Relaxed crystal structures

Ge2S4F (Cmcm), relaxed in r2SCAN+rVV10:
{"group": "Cmcm", "cell": {"a": 3.44, "b": 11.937, "c": 13.064}, "sites": [["Ge", "8f", 0, 0.2365, 0.1099], ["S", "8f", 0, 0.1379, 0.5546], ["S", "8f", 0, 0.4002, 0.6723], ["F", "4c", 0, 0.3037, 0.25]]}

Ge2S4F (C2/c), relaxed in r2SCAN+rVV10:
{"group": "I2/a", "cell": {"a": 10.297, "b": 17.611, "c": 7.95, "beta": 96.3}, "sites": [["Ge", "8f", 0.2175, 0.9703, 0.7818], ["Ge", "8f", 0.4089, 0.8349, 0.9767], ["S", "8f", 0.3967, 0.9046, 0.7424], ["S", "8f", 0.4586, 0.8968, 0.2167], ["S", "8f", 0.1671, 0.0478, 0.5601], ["S", "4e", 0.25, 0.0492, 0], ["S", "4e", 0.25, 0.7526, 0], ["F", "8f", 0.5423, 0.778, 0.9564]]}

Ge2S4F (C2), relaxed in r2SCAN+rVV10:
{"group": "C2", "cell": {"a": 10.658, "b": 5.336, "c": 11.334, "beta": 97.12}, "sites": [["Ge", "4c", 0.988, 0.0026, 0.2045], ["Ge", "4c", 0.1855, 0.5, 0.3021], ["S", "4c", 0.0433, 0.245, 0.3619], ["S", "4c", 0.1376, 0.7512, 0.1473], ["S", "4c", 0.8426, 0.7538, 0.2664], ["S", "4c", 0.9204, 0.2351, 0.043], ["F", "4c", 0.2233, 0.6924, 0.4244]]}

Ge2S4F (C2221), relaxed in r2SCAN+rVV10:
{"group": "C222_1", "cell": {"a": 5.488, "b": 84.174, "c": 5.499}, "sites": [["Ge", "4b", 0, 0.0136, 0.25], ["Ge", "4b", 0.5, 0.041, 0.25], ["Ge", "4b", 0.5, 0.0683, 0.75], ["Ge", "4b", 0, 0.0956, 0.75], ["Ge", "4b", 0, 0.1229, 0.25], ["Ge", "4b", 0.5, 0.1502, 0.25], ["Ge", "4b", 0.5, 0.1779, 0.75], ["Ge", "4b", 0.5, 0.2352, 0.25], ["S", "4a", 0.2405, 0, 0], ["S", "8c", 0.25, 0.0273, 0.4901], ["S", "8c", 0.7405, 0.0546, 0.5], ["S", "8c", 0.75, 0.0819, 0.9901], ["S", "8c", 0.2406, 0.1092, 0.0001], ["S", "8c", 0.2495, 0.1365, 0.4904], ["S", "8c", 0.7376, 0.1642, 0.4959], ["S", "8c", 0.7833, 0.1905, 0.9762], ["S", "4b", 0, 0.2039, 0.75], ["F", "8c", 0.6064, 0.2235, 0.4757], ["F", "8c", 0.7286, 0.2466, 0.1374]]}

Ge4S7F2 (C2), relaxed in r2SCAN+rVV10:
{"group": "C2", "cell": {"a": 10.848, "b": 5.36, "c": 10.061, "beta": 89.3}, "sites": [["Ge", "4c", 0.0325, -0.001, 0.1752], ["Ge", "4c", 0.2178, 0.5, 0.2819], ["S", "4c", 0.0658, 0.2509, 0.3459], ["S", "4c", 0.1869, 0.7515, 0.1112], ["S", "4c", 0.8797, 0.7574, 0.2496], ["S", "2a", 0, 0.2425, 0], ["F", "4c", 0.2335, 0.6915, 0.4194]]}

Ge7S12F4 (P-4), relaxed in r2SCAN+rVV10:
{"group": "P-4", "cell": {"a": 5.388, "c": 17.013}, "sites": [["Ge", "1a", 0, 0, 0], ["Ge", "2g", 0, 0.5, 0.1383], ["Ge", "2f", 0.5, 0.5, 0.2761], ["Ge", "2g", 0, 0.5, 0.5927], ["S", "4h", 0.2455, 0.2502, 0.0691], ["S", "4h", 0.2517, 0.7463, 0.2067], ["S", "4h", 0.7509, 0.7443, 0.3454], ["F", "4h", 0.6982, 0.1685, 0.4656]]}

Ge2S4F (P2), relaxed in r2SCAN+rVV10:
{"group": "P2", "cell": {"a": 5.409, "b": 32.195, "c": 5.384, "beta": 90.36}, "sites": [["Ge", "1a", 0, 0, 0], ["Ge", "1b", 0, 0.0695, 0.5], ["Ge", "1d", 0.5, 0.142, 0.5], ["Ge", "1c", 0.5, 0.2151, 0], ["Ge", "1a", 0, 0.2877, 0], ["Ge", "1b", 0, 0.3571, 0.5], ["Ge", "1c", 0.5, 0.4547, 0], ["Ge", "1d", 0.5, 0.5245, 0.5], ["Ge", "1b", 0, 0.5971, 0.5], ["Ge", "1a", 0, 0.6702, 0], ["Ge", "1c", 0.5, 0.7428, 0], ["Ge", "1d", 0.5, 0.8159, 0.5], ["S", "2e", 0.2481, 0.0317, 0.2619], ["S", "2e", 0.25, 0.1057, 0.7468], ["S", "2e", 0.7445, 0.1782, 0.7516], ["S", "2e", 0.7533, 0.2508, 0.2462], ["S", "2e", 0.2495, 0.3241, 0.2456], ["S", "2e", 0.7488, 0.4873, 0.258], ["S", "2e", 0.7503, 0.5607, 0.7463], ["S", "2e", 0.2446, 0.6333, 0.7517], ["S", "2e", 0.2526, 0.706, 0.2462], ["S", "2e", 0.7473, 0.7791, 0.2505], ["S", "2e", 0.7282, 0.8552, 0.7585], ["S", "2e", 0.8125, 0.9038, 0.5256], ["F", "2e", 0.2084, 0.9687, 0.85], ["F", "2e", 0.2031, 0.3875, 0.665], ["F", "2e", 0.7007, 0.4234, 0.8388]]}

Ge2S4F (C2221), relaxed in r2SCAN+rVV10:
{"group": "C222_1", "cell": {"a": 5.391, "b": 85.359, "c": 5.384}, "sites": [["Ge", "4b", 0, 0.0416, 0.25], ["Ge", "4b", 0.5, 0.0677, 0.25], ["Ge", "4b", 0.5, 0.0952, 0.75], ["Ge", "4b", 0, 0.1227, 0.75], ["Ge", "4b", 0, 0.1503, 0.25], ["Ge", "4b", 0.5, 0.1778, 0.25], ["Ge", "4b", 0.5, 0.2053, 0.75], ["Ge", "4b", 0, 0.2316, 0.75], ["S", "8c", 0.2575, 0.0538, 0.5006], ["S", "8c", 0.7465, 0.0816, 0.4983], ["S", "8c", 0.7498, 0.109, 0.9957], ["S", "8c", 0.2456, 0.1365, 0], ["S", "8c", 0.2502, 0.1641, 0.4957], ["S", "8c", 0.7463, 0.1915, 0.5015], ["S", "8c", 0.7437, 0.2192, 0.0001], ["S", "8c", 0.351, 0.0088, 0.6316], ["F", "8c", 0.8396, 0.0298, 0.451], ["F", "8c", 0.1624, 0.2432, 0.9533]]}

Ge2S4F (C2), relaxed in r2SCAN+rVV10:
{"group": "C2", "cell": {"a": 5.406, "b": 84.7, "c": 5.429, "beta": 89.98}, "sites": [["Ge", "2a", 0, 0.0415, 0], ["Ge", "2b", 0, 0.0677, 0.5], ["Ge", "2b", 0.5, 0.0952, 0.5], ["Ge", "2a", 0.5, 0.1228, 0], ["Ge", "2a", 0, 0.1504, 0], ["Ge", "2b", 0, 0.1779, 0.5], ["Ge", "2b", 0.5, 0.2055, 0.5], ["Ge", "2a", 0.5, 0.2331, 0], ["Ge", "2a", 0, 0.2607, 0], ["Ge", "2b", 0, 0.2882, 0.5], ["Ge", "2b", 0.5, 0.3158, 0.5], ["Ge", "2a", 0.5, 0.3434, 0], ["Ge", "2a", 0, 0.371, 0], ["Ge", "2b", 0, 0.3985, 0.5], ["Ge", "2b", 0.5, 0.4251, 0.5], ["Ge", "2a", 0, 0.4599, 0], ["S", "4c", 0.2491, 0.0537, 0.2572], ["S", "4c", 0.2483, 0.0815, 0.7446], ["S", "4c", 0.7444, 0.109, 0.7497], ["S", "4c", 0.75, 0.1366, 0.2438], ["S", "4c", 0.2447, 0.1641, 0.25], ["S", "4c", 0.25, 0.1917, 0.7439], ["S", "4c", 0.7447, 0.2193, 0.75], ["S", "4c", 0.75, 0.2469, 0.2439], ["S", "4c", 0.2447, 0.2744, 0.25], ["S", "4c", 0.25, 0.302, 0.7439], ["S", "4c", 0.7446, 0.3296, 0.7499], ["S", "4c", 0.75, 0.3572, 0.2437], ["S", "4c", 0.2448, 0.3847, 0.251], ["S", "4c", 0.2462, 0.4124, 0.7473], ["S", "4c", 0.38, 0.0086, 0.3531], ["S", "4c", 0.1191, 0.9908, 0.3523], ["F", "4c", 0.201, 0.0296, 0.8413], ["F", "4c", 0.6641, 0.4369, 0.6993], ["F", "4c", 0.1727, 0.4487, 0.8073], ["F", "4c", 0.1898, 0.4714, 0.1698]]}

Ge2S4F (P21/c), relaxed in r2SCAN+rVV10:
{"group": "P2_1/c", "cell": {"a": 7.06, "b": 9.614, "c": 19.211, "beta": 95.3}, "sites": [["Ge", "4e", 0.0323, 0.0411, 0.1703], ["Ge", "4e", 0.187, 0.7115, 0.2093], ["Ge", "4e", 0.3276, 0.5582, 0.0647], ["Ge", "4e", 0.3847, 0.5911, 0.5911], ["S", "4e", 0.0703, 0.1754, 0.8366], ["S", "4e", 0.1789, 0.5029, 0.158], ["S", "4e", 0.2043, 0.6896, 0.3253], ["S", "4e", 0.2166, 0.1045, 0.0891], ["S", "4e", 0.2303, 0.1016, 0.485], ["S", "4e", 0.2585, 0.7383, 0.5126], ["S", "4e", 0.3635, 0.0287, 0.4009], ["S", "4e", 0.4567, 0.6747, 0.6976], ["F", "4e", 0.1638, 0.0584, 0.2513], ["F", "4e", 0.3958, 0.04, 0.9348]]}

Ge2S4F (P21/c), relaxed in r2SCAN:
{"group": "P2_1/c", "cell": {"a": 7.289, "b": 9.893, "c": 19.566, "beta": 93.35}, "sites": [["Ge", "4e", 0.0355, 0.0352, 0.174], ["Ge", "4e", 0.1802, 0.7113, 0.2082], ["Ge", "4e", 0.3301, 0.5651, 0.0641], ["Ge", "4e", 0.3803, 0.5941, 0.5925], ["S", "4e", 0.0672, 0.1747, 0.8324], ["S", "4e", 0.176, 0.5116, 0.1552], ["S", "4e", 0.1914, 0.6821, 0.3216], ["S", "4e", 0.2163, 0.0953, 0.0924], ["S", "4e", 0.2362, 0.0919, 0.4877], ["S", "4e", 0.2673, 0.736, 0.5144], ["S", "4e", 0.3733, 0.0317, 0.4034], ["S", "4e", 0.4424, 0.6782, 0.6961], ["F", "4e", 0.1587, 0.0522, 0.2527], ["F", "4e", 0.4058, 0.0414, 0.9321]]}
